Relaxed crystal structures

Sc2Zr3Bi3 (P63/mcm), relaxed in PBE:
{"group": "P6_3/mcm", "cell": {"a": 8.676, "c": 5.865}, "sites": [["Sc", "4d", "1/3", "2/3", 0], ["Zr", "6g", 0.2264, 0, 0.25], ["Bi", "6g", 0.6041, 0, 0.25]]}

Sc3Zr2Bi3 (P63/mcm), relaxed in PBE:
{"group": "P6_3/mcm", "cell": {"a": 8.723, "c": 5.942}, "sites": [["Zr", "4d", "1/3", "2/3", 0], ["Sc", "6g", 0.2542, 0, 0.25], ["Bi", "6g", 0.6176, 0, 0.25]]}

Pd5Bi3 (P63/mcm), relaxed in PBE:
{"group": "P6_3/mcm", "cell": {"a": 8.203, "c": 5.697}, "sites": [["Pd", "4d", "1/3", "2/3", 0], ["Pd", "6g", 0.3779, 0, 0.25], ["Bi", "6g", 0.707, 0, 0.25]]}

Li2Rh3Bi3 (P63/mcm), relaxed in PBE:
{"group": "P6_3/mcm", "cell": {"a": 8.115, "c": 5.48}, "sites": [["Li", "4d", "1/3", "2/3", 0], ["Rh", "6g", 0.6131, 0, 0.25], ["Bi", "6g", 0.2849, 0, 0.25]]}
